Relaxed surfaces of HPGaF (P-3m1)

Miller indices refer to the conventional cell with roughly a = 3.9 Å, c = 10.9 Å. A slab's termination, or an adsorbate's site, needn't be the most stable one. Unless it was free, the lattice is the bulk crystal's, which may come from another functional.

A (0001) slab (4 F, 4 Ga, 4 H and 4 P atoms), relaxed in r2SCAN+rVV10:
16
Lattice="3.9479 0 0 -1.974 3.419 0 0 0 33.2192" pbc="T T F"
H 0 2.279 6.963
P 0 2.279 8.378
Ga 1.974 1.14 9.05
F 1.974 1.14 10.783
F 0 2.279 12.223
Ga 0 2.279 13.957
P 1.974 1.14 14.627
H 1.974 1.14 16.043
H 0 2.279 17.177
P 0 2.279 18.592
Ga 1.974 1.14 19.262
F 1.974 1.14 20.996
F 0 2.279 22.436
Ga 0 2.279 24.169
P 1.974 1.14 24.841
H 1.974 1.14 26.257

A (0001) slab (4 F, 4 Ga, 4 H and 4 P atoms), relaxed in r2SCAN+rVV10:
16
Lattice="3.9479 0 0 -1.974 3.419 0 0 0 32.9145" pbc="T T F"
F 0 2.279 6.958
Ga 0 2.279 8.692
P 1.974 1.14 9.37
H 1.974 1.14 10.785
H 0 2.279 11.918
P 0 2.279 13.333
Ga 1.974 1.14 14.003
F 1.974 1.14 15.736
F 0 2.279 17.178
Ga 0 2.279 18.911
P 1.974 1.14 19.582
H 1.974 1.14 20.996
H 0 2.279 22.13
P 0 2.279 23.545
Ga 1.974 1.14 24.222
F 1.974 1.14 25.957

A (0001) slab (6 F, 6 Ga, 6 H and 6 P atoms), relaxed in r2SCAN+rVV10 with the first 10 atoms held:
24
Lattice="3.9479 0 0 -1.974 3.419 0 0 0 43.4246" pbc="T T F"
H 1.974 1.14 16.044
H 0 2.279 17.175
P 0 2.279 18.591
Ga 1.974 1.14 19.261
F 1.974 1.14 20.994
F 0 2.279 22.43
Ga 0 2.279 24.164
P 1.974 1.14 24.834
H 1.974 1.14 26.249
H 0 2.279 27.381
H 0 2.279 6.963
P 0 2.279 8.378
Ga 1.974 1.14 9.05
F 1.974 1.14 10.783
F 0 2.279 12.223
Ga 0 2.279 13.957
P 1.974 1.14 14.627
P 0 2.279 28.797
Ga 1.974 1.14 29.468
F 1.974 1.14 31.201
F 0 2.279 32.642
Ga 0 2.279 34.375
P 1.974 1.14 35.046
H 1.974 1.14 36.462

A (0001) slab (6 F, 6 Ga, 6 H and 6 P atoms), relaxed in r2SCAN+rVV10 with the first 10 atoms held:
24
Lattice="3.9479 0 0 -1.974 3.419 0 0 0 43.1199" pbc="T T F"
F 1.974 1.14 15.739
F 0 2.279 17.175
Ga 0 2.279 18.909
P 1.974 1.14 19.579
H 1.974 1.14 20.994
H 0 2.279 22.126
P 0 2.279 23.541
Ga 1.974 1.14 24.211
F 1.974 1.14 25.944
F 0 2.279 27.381
F 0 2.279 6.955
Ga 0 2.279 8.69
P 1.974 1.14 9.369
H 1.974 1.14 10.784
H 0 2.279 11.92
P 0 2.279 13.336
Ga 1.974 1.14 14.006
Ga 0 2.279 29.114
P 1.974 1.14 29.784
H 1.974 1.14 31.2
H 0 2.279 32.336
P 0 2.279 33.75
Ga 1.974 1.14 34.43
F 1.974 1.14 36.165
